Relaxed structures from a DFT study of atomic H adsorbed on Mo(110) precovered with 2.9 (CH3)3CN per nm²

They can include metastable forms and reference structures, such as a clean host or a free molecule. Learned potentials proposed many of the starting structures, and made any amorphous part.

A slab (C20H46Mo100N5), relaxed in rev-vdW-DF2 with the first 50 atoms held:
171
Lattice="13.6343 0 0 -4.5448 12.8545 0 0 0 25" pbc="T T F"
Mo 0 0 6
Mo 2.727 0 6
Mo 5.454 0 6
Mo 8.181 0 6
Mo 10.907 0 6
Mo -0.909 2.571 6
Mo 1.818 2.571 6
Mo 4.545 2.571 6
Mo 7.272 2.571 6
Mo 9.998 2.571 6
Mo -1.818 5.142 6
Mo 0.909 5.142 6
Mo 3.636 5.142 6
Mo 6.363 5.142 6
Mo 9.089 5.142 6
Mo -2.727 7.713 6
Mo 0 7.713 6
Mo 2.727 7.713 6
Mo 5.454 7.713 6
Mo 8.181 7.713 6
Mo -3.636 10.284 6
Mo -0.909 10.284 6
Mo 1.818 10.284 6
Mo 4.545 10.284 6
Mo 7.272 10.284 6
Mo 0.909 1.286 8.226
Mo 3.636 1.286 8.226
Mo 6.363 1.286 8.226
Mo 9.089 1.286 8.226
Mo 11.816 1.286 8.226
Mo 0 3.856 8.226
Mo 2.727 3.856 8.226
Mo 5.454 3.856 8.226
Mo 8.181 3.856 8.226
Mo 10.907 3.856 8.226
Mo -0.909 6.427 8.226
Mo 1.818 6.427 8.226
Mo 4.545 6.427 8.226
Mo 7.272 6.427 8.226
Mo 9.999 6.427 8.226
Mo -1.818 8.998 8.226
Mo 0.909 8.998 8.226
Mo 3.636 8.998 8.226
Mo 6.363 8.998 8.226
Mo 9.089 8.998 8.226
Mo -2.727 11.569 8.226
Mo 0 11.569 8.226
Mo 2.727 11.569 8.226
Mo 5.454 11.569 8.226
Mo 8.181 11.569 8.226
Mo 5.463 0.002 10.436
Mo 9.999 2.575 10.397
Mo 3.621 5.156 10.39
Mo -0.001 7.728 10.448
Mo 1.798 10.287 10.447
Mo 7.271 10.296 10.425
Mo 9.076 12.84 10.416
Mo 2.729 0.004 10.477
Mo 10.896 0.009 10.462
Mo 1.812 2.567 10.464
Mo 4.538 2.582 10.465
Mo 7.283 2.575 10.462
Mo 12.719 2.562 10.478
Mo -1.812 5.146 10.48
Mo 9.1 5.134 10.461
Mo 0.909 5.156 10.477
Mo 6.348 5.153 10.464
Mo 2.727 7.712 10.46
Mo 5.462 7.72 10.464
Mo 8.172 7.717 10.463
Mo 10.896 7.694 10.452
Mo -3.631 10.27 10.464
Mo -0.905 10.28 10.477
Mo 4.54 10.284 10.488
Mo 3.633 12.848 10.473
Mo 3.641 1.276 12.646
Mo 6.28 1.311 12.612
Mo 9.133 1.294 12.626
Mo 11.838 1.293 12.581
Mo 0.006 3.847 12.608
Mo 8.179 3.822 12.594
Mo 2.743 3.892 12.637
Mo 5.411 3.892 12.581
Mo 1.794 6.417 12.592
Mo 4.515 6.403 12.632
Mo 7.291 6.419 12.636
Mo 9.969 6.467 12.636
Mo 0.928 8.987 12.631
Mo 3.557 9.044 12.582
Mo 9.107 9.009 12.58
Mo -2.805 11.634 12.579
Mo 8.166 11.572 12.567
Mo 0.908 1.279 12.663
Mo 10.857 3.826 12.651
Mo -0.932 6.406 12.665
Mo -1.814 9.017 12.655
Mo 6.34 8.997 12.662
Mo 5.509 11.521 12.655
Mo 0.032 11.596 12.665
Mo 2.756 11.628 12.681
H 6.706 2.97 13.691
N 2.261 2.295 13.938
N 11.294 5.429 13.944
N 5.873 7.343 13.922
N -0.446 9.987 13.929
N 4.197 12.567 13.952
H 4.008 8.706 15.244
H 10.528 1.163 15.413
C 2.213 2.334 15.431
H 10.228 3.391 15.434
H 0.513 3.666 15.431
C 11.211 5.33 15.438
C 5.73 7.375 15.409
C -0.449 10.046 15.424
C 4.225 12.721 15.44
H 6.78 0.768 15.466
H 8.112 1.951 15.487
H 12.003 3.288 15.543
H 9.052 5.548 15.494
H 3.58 6.99 15.468
H 0.459 8.055 15.543
H -2.216 8.757 15.538
H 0.891 11.765 15.497
H 1.827 0.186 15.597
H 0.363 1.19 15.608
H 4.194 1.425 15.626
H 4.199 3.199 15.65
H 2.079 4.511 15.556
H 5.283 5.252 15.581
H 9.931 7.097 15.572
H 1.611 9.394 15.644
H 6.542 9.396 15.582
H -2.572 10.489 15.635
H -0.838 12.179 15.553
H 6.358 12.291 15.625
H -0.269 5.595 15.665
H 7.013 5.632 15.712
H 7.757 8.107 15.735
H 2.862 11.047 15.727
C 4.293 7.776 15.769
H 4.585 10.627 15.849
C 10.19 0.233 15.896
C 7.791 0.968 15.867
C 1.519 3.619 15.881
C 11.123 3.864 15.873
C 9.94 6.047 15.909
H -1.227 7.072 15.874
C -1.853 9.712 15.946
C -0.087 11.456 15.898
C 1.408 1.136 15.957
C 3.645 2.308 15.985
C 6.006 5.979 15.983
C 6.725 8.388 15.993
C 0.607 9.063 15.951
C -1.205 5.997 16.075
C 3.839 11.393 16.093
H 4.188 7.952 16.853
H 10.216 0.374 16.989
H 7.721 1.024 16.965
H 1.405 3.646 16.977
H 11.049 3.792 16.971
H 9.872 6.034 17.01
H -1.858 9.651 17.046
H -0.042 11.497 17
H 1.407 1.126 17.059
H 3.631 2.291 17.086
H 5.921 5.993 17.082
H 6.633 8.435 17.09
H 0.579 9.012 17.051
H -1.206 5.851 17.168
H 3.786 11.497 17.189

A slab (C20H46Mo100N5), relaxed in rev-vdW-DF2 with the first 50 atoms held:
171
Lattice="13.6343 0 0 -4.5448 12.8545 0 0 0 25" pbc="T T F"
Mo 0 0 6
Mo 2.727 0 6
Mo 5.454 0 6
Mo 8.181 0 6
Mo 10.907 0 6
Mo -0.909 2.571 6
Mo 1.818 2.571 6
Mo 4.545 2.571 6
Mo 7.272 2.571 6
Mo 9.998 2.571 6
Mo -1.818 5.142 6
Mo 0.909 5.142 6
Mo 3.636 5.142 6
Mo 6.363 5.142 6
Mo 9.089 5.142 6
Mo -2.727 7.713 6
Mo 0 7.713 6
Mo 2.727 7.713 6
Mo 5.454 7.713 6
Mo 8.181 7.713 6
Mo -3.636 10.284 6
Mo -0.909 10.284 6
Mo 1.818 10.284 6
Mo 4.545 10.284 6
Mo 7.272 10.284 6
Mo 0.909 1.286 8.226
Mo 3.636 1.286 8.226
Mo 6.363 1.286 8.226
Mo 9.089 1.286 8.226
Mo 11.816 1.286 8.226
Mo 0 3.856 8.226
Mo 2.727 3.856 8.226
Mo 5.454 3.856 8.226
Mo 8.181 3.856 8.226
Mo 10.907 3.856 8.226
Mo -0.909 6.427 8.226
Mo 1.818 6.427 8.226
Mo 4.545 6.427 8.226
Mo 7.272 6.427 8.226
Mo 9.999 6.427 8.226
Mo -1.818 8.998 8.226
Mo 0.909 8.998 8.226
Mo 3.636 8.998 8.226
Mo 6.363 8.998 8.226
Mo 9.089 8.998 8.226
Mo -2.727 11.569 8.226
Mo 0 11.569 8.226
Mo 2.727 11.569 8.226
Mo 5.454 11.569 8.226
Mo 8.181 11.569 8.226
Mo 4.56 2.577 10.429
Mo 10.001 2.584 10.399
Mo 0.879 5.129 10.445
Mo 6.34 5.135 10.424
Mo 0.004 7.713 10.445
Mo -3.627 10.284 10.378
Mo 1.824 10.265 10.443
Mo 4.534 10.306 10.432
Mo 2.735 0.01 10.462
Mo 5.457 0.001 10.489
Mo 8.171 0.001 10.471
Mo 10.901 0.021 10.463
Mo 1.825 2.563 10.46
Mo 7.281 2.566 10.464
Mo 12.714 2.574 10.464
Mo -1.819 5.15 10.486
Mo 3.622 5.147 10.465
Mo 9.084 5.142 10.483
Mo -2.723 7.713 10.485
Mo 2.726 7.708 10.469
Mo 5.449 7.717 10.486
Mo 8.181 7.696 10.465
Mo -0.909 10.279 10.464
Mo 7.279 10.286 10.464
Mo -4.531 12.848 10.463
Mo 0.901 1.301 12.64
Mo 9.074 1.334 12.632
Mo 11.775 1.278 12.589
Mo 0.049 3.832 12.625
Mo 2.736 3.863 12.563
Mo 5.444 3.863 12.564
Mo 8.176 3.871 12.564
Mo 1.813 6.433 12.627
Mo -1.823 8.981 12.581
Mo 0.855 9.027 12.599
Mo 6.322 9.041 12.593
Mo 9.132 9.044 12.62
Mo -2.759 11.548 12.626
Mo 0.062 11.52 12.589
Mo 5.477 11.524 12.612
Mo 8.221 11.544 12.58
Mo 3.649 1.264 12.667
Mo 6.307 1.313 12.662
Mo 10.889 3.836 12.653
Mo -0.93 6.396 12.688
Mo 4.575 6.417 12.669
Mo 7.227 6.442 12.663
Mo 9.934 6.461 12.689
Mo 3.635 9.03 12.661
Mo 2.745 11.585 12.691
H 6.924 12.451 13.69
N 2.263 0.253 13.927
N -1.328 4.717 13.949
N 3.155 7.426 13.934
N 8.521 7.531 13.937
N 7.756 0.374 13.954
H 6.549 8.97 15.031
H 0.8 7.83 15.173
H -0.413 11.708 15.233
H 1.761 9.321 15.345
H 8.045 9.897 15.345
C 2.357 0.117 15.412
C 7.891 0.404 15.445
C -1.391 4.6 15.44
C 2.954 7.51 15.413
C 8.318 7.731 15.407
H 4.979 11.813 15.438
H 10.065 0.66 15.477
H 8.346 2.539 15.509
H 12.741 2.488 15.489
H 10.482 3.328 15.473
H 0.529 3.563 15.547
H 10.113 5.064 15.484
H 2.14 5.48 15.491
H 6.622 6.357 15.492
H -1.931 10.803 15.452
H 4.067 1.465 15.577
H -1.36 6.776 15.641
C 7.482 8.996 15.633
H 4.221 9.273 15.619
H -4.093 11.933 15.604
H 0.327 0.846 15.741
H 6.616 2.163 15.672
H 2.488 2.269 15.742
C 1.657 8.281 15.698
H 10.206 8.783 15.662
H 2.463 11.285 15.692
H 3.876 5.583 15.823
C -1.386 11.71 15.759
H 1.303 12.634 15.815
C -0.508 3.434 15.899
C 10.805 4.304 15.873
H 8.179 5.593 15.854
H 0.201 5.978 15.926
H 5.052 7.723 15.923
C 4.756 12.814 15.852
C 3.05 1.357 15.994
C 7.629 1.83 15.953
C 2.911 6.088 15.991
C 7.592 6.511 15.996
H 10.296 7.041 16.009
C -3.597 12.833 16.003
C -0.879 5.89 16.083
C 9.666 7.931 16.107
C 4.113 8.269 16.064
C 2.32 12.31 16.069
H 7.177 9.089 16.689
H 1.427 8.307 16.776
H -1.185 11.653 16.841
H 4.843 12.757 16.95
H 7.723 1.869 17.05
H -0.499 3.367 16.999
H 10.723 4.276 16.972
H 3.129 1.28 17.09
H 2.704 6.11 17.073
H 7.411 6.649 17.074
H 3.934 8.383 17.146
H -3.546 12.753 17.101
H -1.069 5.89 17.169
H 9.513 8.129 17.18
H 2.421 12.296 17.166

A slab (C20H46Mo100N5), relaxed in rev-vdW-DF2 with the first 50 atoms held:
171
Lattice="13.6343 0 0 -4.5448 12.8545 0 0 0 25" pbc="T T F"
Mo 0 0 6
Mo 2.727 0 6
Mo 5.454 0 6
Mo 8.181 0 6
Mo 10.907 0 6
Mo -0.909 2.571 6
Mo 1.818 2.571 6
Mo 4.545 2.571 6
Mo 7.272 2.571 6
Mo 9.998 2.571 6
Mo -1.818 5.142 6
Mo 0.909 5.142 6
Mo 3.636 5.142 6
Mo 6.363 5.142 6
Mo 9.089 5.142 6
Mo -2.727 7.713 6
Mo 0 7.713 6
Mo 2.727 7.713 6
Mo 5.454 7.713 6
Mo 8.181 7.713 6
Mo -3.636 10.284 6
Mo -0.909 10.284 6
Mo 1.818 10.284 6
Mo 4.545 10.284 6
Mo 7.272 10.284 6
Mo 0.909 1.286 8.226
Mo 3.636 1.286 8.226
Mo 6.363 1.286 8.226
Mo 9.089 1.286 8.226
Mo 11.816 1.286 8.226
Mo 0 3.856 8.226
Mo 2.727 3.856 8.226
Mo 5.454 3.856 8.226
Mo 8.181 3.856 8.226
Mo 10.907 3.856 8.226
Mo -0.909 6.427 8.226
Mo 1.818 6.427 8.226
Mo 4.545 6.427 8.226
Mo 7.272 6.427 8.226
Mo 9.999 6.427 8.226
Mo -1.818 8.998 8.226
Mo 0.909 8.998 8.226
Mo 3.636 8.998 8.226
Mo 6.363 8.998 8.226
Mo 9.089 8.998 8.226
Mo -2.727 11.569 8.226
Mo 0 11.569 8.226
Mo 2.727 11.569 8.226
Mo 5.454 11.569 8.226
Mo 8.181 11.569 8.226
Mo 4.56 2.577 10.429
Mo 10 2.583 10.398
Mo 0.879 5.129 10.445
Mo 6.34 5.134 10.424
Mo 0.004 7.713 10.445
Mo -3.626 10.284 10.378
Mo 1.824 10.265 10.443
Mo 4.534 10.306 10.432
Mo 2.735 0.01 10.462
Mo 5.457 0.001 10.489
Mo 8.171 0 10.471
Mo 10.902 0.021 10.463
Mo 1.825 2.564 10.46
Mo 7.281 2.566 10.465
Mo 12.713 2.575 10.464
Mo 3.622 5.147 10.465
Mo 9.084 5.142 10.482
Mo -1.819 5.15 10.485
Mo -2.723 7.713 10.485
Mo 2.726 7.707 10.469
Mo 5.449 7.717 10.487
Mo 8.181 7.697 10.465
Mo -0.908 10.279 10.464
Mo 7.279 10.286 10.463
Mo -4.531 12.848 10.463
Mo 0.9 1.302 12.64
Mo 9.074 1.335 12.633
Mo 11.775 1.278 12.588
Mo 0.048 3.832 12.626
Mo 2.735 3.863 12.563
Mo 5.444 3.863 12.563
Mo 8.175 3.871 12.564
Mo 1.812 6.433 12.627
Mo -1.822 8.982 12.582
Mo 0.855 9.026 12.599
Mo 6.322 9.041 12.593
Mo 9.133 9.046 12.618
Mo -2.758 11.549 12.626
Mo 0.063 11.52 12.589
Mo 5.477 11.524 12.61
Mo 8.221 11.545 12.579
Mo 3.649 1.264 12.666
Mo 6.307 1.312 12.662
Mo 10.888 3.835 12.65
Mo -0.932 6.396 12.688
Mo 4.574 6.416 12.669
Mo 7.227 6.442 12.663
Mo 9.933 6.462 12.69
Mo 3.635 9.029 12.661
Mo 2.745 11.584 12.693
H 6.923 12.451 13.689
N 2.261 0.256 13.927
N -1.332 4.717 13.948
N 3.154 7.424 13.933
N 8.519 7.535 13.936
N 7.759 0.372 13.954
H 6.535 8.967 15.02
H 0.796 7.812 15.175
H -0.418 11.716 15.239
H 1.749 9.31 15.341
H 8.024 9.909 15.324
C 2.353 0.125 15.412
C 7.893 0.402 15.445
C -1.413 4.601 15.438
C 2.951 7.505 15.413
C 8.315 7.745 15.405
H 5.054 11.896 15.448
H 10.052 0.768 15.465
H 12.665 2.476 15.489
H 8.237 2.558 15.525
H 10.421 3.379 15.457
H 10.107 5.126 15.454
H 2.142 5.472 15.484
H 6.628 6.363 15.501
H -1.935 10.81 15.458
H 4.069 1.464 15.579
H 0.478 3.516 15.569
H -1.342 6.774 15.648
C 7.469 9.006 15.62
H 4.218 9.268 15.622
H -4.1 11.947 15.604
H 0.325 0.861 15.736
H 6.527 2.093 15.671
H 2.493 2.279 15.732
C 1.652 8.27 15.698
H 10.189 8.822 15.652
H 2.589 11.234 15.689
H 3.878 5.578 15.819
C -1.392 11.719 15.764
H 1.345 12.507 15.809
C 9.326 0.035 15.851
C -0.567 3.412 15.906
C 10.771 4.347 15.856
H 8.188 5.611 15.873
H 0.204 5.946 15.929
H 5.048 7.718 15.927
C 3.049 1.365 15.991
C 7.554 1.81 15.958
C 2.912 6.081 15.987
C 7.596 6.527 16.004
H 10.305 7.084 16.012
C -3.602 12.847 16.001
C -0.877 5.878 16.087
C 9.662 7.965 16.103
C 4.108 8.264 16.067
C 2.38 12.247 16.066
H 7.163 9.107 16.675
H 1.424 8.298 16.776
H -1.193 11.664 16.847
H 4.873 12.849 16.949
H -0.575 3.343 17.006
H 10.673 4.327 16.954
H 3.122 1.294 17.088
H 7.637 1.848 17.056
H 2.704 6.1 17.069
H 7.412 6.675 17.081
H 3.927 8.377 17.148
H -3.553 12.77 17.099
H -1.067 5.877 17.172
H 9.506 8.169 17.175
H 2.479 12.238 17.164

A slab (C20H46Mo100N5), relaxed in rev-vdW-DF2 with the first 50 atoms held:
171
Lattice="13.6343 0 0 -4.5448 12.8545 0 0 0 25" pbc="T T F"
Mo 0 0 6
Mo 2.727 0 6
Mo 5.454 0 6
Mo 8.181 0 6
Mo 10.907 0 6
Mo -0.909 2.571 6
Mo 1.818 2.571 6
Mo 4.545 2.571 6
Mo 7.272 2.571 6
Mo 9.998 2.571 6
Mo -1.818 5.142 6
Mo 0.909 5.142 6
Mo 3.636 5.142 6
Mo 6.363 5.142 6
Mo 9.089 5.142 6
Mo -2.727 7.713 6
Mo 0 7.713 6
Mo 2.727 7.713 6
Mo 5.454 7.713 6
Mo 8.181 7.713 6
Mo -3.636 10.284 6
Mo -0.909 10.284 6
Mo 1.818 10.284 6
Mo 4.545 10.284 6
Mo 7.272 10.284 6
Mo 0.909 1.286 8.226
Mo 3.636 1.286 8.226
Mo 6.363 1.286 8.226
Mo 9.089 1.286 8.226
Mo 11.816 1.286 8.226
Mo 0 3.856 8.226
Mo 2.727 3.856 8.226
Mo 5.454 3.856 8.226
Mo 8.181 3.856 8.226
Mo 10.907 3.856 8.226
Mo -0.909 6.427 8.226
Mo 1.818 6.427 8.226
Mo 4.545 6.427 8.226
Mo 7.272 6.427 8.226
Mo 9.999 6.427 8.226
Mo -1.818 8.998 8.226
Mo 0.909 8.998 8.226
Mo 3.636 8.998 8.226
Mo 6.363 8.998 8.226
Mo 9.089 8.998 8.226
Mo -2.727 11.569 8.226
Mo 0 11.569 8.226
Mo 2.727 11.569 8.226
Mo 5.454 11.569 8.226
Mo 8.181 11.569 8.226
Mo 5.464 -0.001 10.433
Mo 9.985 2.571 10.387
Mo 3.612 5.154 10.397
Mo -0.005 7.743 10.437
Mo 10.891 7.694 10.446
Mo 1.801 10.29 10.447
Mo 7.274 10.299 10.424
Mo 9.077 12.852 10.424
Mo 2.727 0.007 10.478
Mo 10.897 0.01 10.462
Mo 1.807 2.573 10.48
Mo 4.537 2.583 10.463
Mo 7.278 2.575 10.462
Mo 12.721 2.569 10.49
Mo -1.804 5.143 10.466
Mo 9.096 5.132 10.454
Mo 0.903 5.153 10.488
Mo 6.342 5.153 10.463
Mo 2.727 7.709 10.462
Mo 5.463 7.718 10.466
Mo 8.178 7.713 10.466
Mo -3.631 10.276 10.465
Mo -0.908 10.282 10.476
Mo 4.541 10.284 10.485
Mo 3.631 12.844 10.473
Mo 3.659 1.266 12.636
Mo 6.279 1.31 12.615
Mo 9.122 1.293 12.623
Mo 11.841 1.288 12.576
Mo 8.183 3.827 12.604
Mo 10.834 3.813 12.615
Mo 2.714 3.889 12.65
Mo 5.41 3.899 12.573
Mo 1.807 6.417 12.585
Mo 4.522 6.405 12.646
Mo 7.294 6.424 12.633
Mo -0.943 6.458 12.634
Mo 9.94 6.47 12.609
Mo 0.932 9 12.622
Mo 3.558 9.043 12.582
Mo 9.104 9.016 12.579
Mo 5.508 11.52 12.648
Mo -2.812 11.638 12.571
Mo 8.172 11.578 12.571
Mo 0.909 1.328 12.688
Mo -0.084 3.906 12.711
Mo -1.81 9.001 12.673
Mo 6.34 8.997 12.659
Mo 0.022 11.589 12.672
Mo 2.751 11.625 12.681
H 6.692 2.971 13.693
N -1.602 4.917 13.936
N 5.9 7.343 13.93
N -0.452 9.973 13.939
N 4.199 12.56 13.946
N 2.342 2.265 13.951
H 10.29 6.625 15.068
H 9.55 4.992 15.245
H 10.659 0.947 15.422
C 2.373 2.297 15.444
C 11.732 5.01 15.405
C 5.834 7.358 15.422
H 3.983 8.513 15.397
C -0.453 9.993 15.435
C 4.238 12.686 15.436
H 6.879 0.897 15.493
H 4.285 1.23 15.529
H 8.307 1.966 15.493
H 0.844 3.812 15.485
H 3.738 6.758 15.55
H 0.587 8.067 15.504
H -2.117 8.57 15.54
H 0.741 11.819 15.518
H 1.79 0.195 15.609
H 4.428 2.996 15.606
H 10.877 3.027 15.56
H 2.493 4.469 15.598
H 5.671 5.189 15.593
C 10.352 5.653 15.608
H 7.343 5.796 15.64
H 1.648 9.474 15.639
H 6.439 9.454 15.562
H 6.318 12.047 15.617
H -1.014 12.076 15.636
H 0.433 1.33 15.692
H -0.986 6.928 15.72
H 7.787 8.295 15.666
H -2.603 10.271 15.656
H 2.693 11.191 15.725
H 4.351 10.548 15.771
C 10.23 0.051 15.897
C 7.909 1.013 15.878
C 3.819 2.14 15.935
H -1.009 3.058 15.87
C 1.837 3.643 15.924
H 0.161 5.592 15.88
C 4.384 7.596 15.862
C 0.669 9.073 15.936
C -0.194 11.414 15.939
C 1.481 1.177 15.998
C 11.688 3.609 16.025
C 6.311 6.004 15.966
C 6.741 8.471 15.964
C -1.827 9.547 15.955
C -0.868 5.904 16.091
C 3.716 11.395 16.066
H 10.17 5.875 16.673
H 10.269 0.177 16.991
H 7.861 1.071 16.978
H 3.845 2.088 17.036
H 1.746 3.671 17.022
H 4.316 7.706 16.957
H 0.644 8.99 17.035
H -0.119 11.432 17.04
H 1.524 1.151 17.099
H 11.494 3.675 17.108
H 6.284 6.003 17.067
H 6.688 8.514 17.064
H -1.822 9.473 17.055
H -1.022 5.913 17.182
H 3.71 11.469 17.165
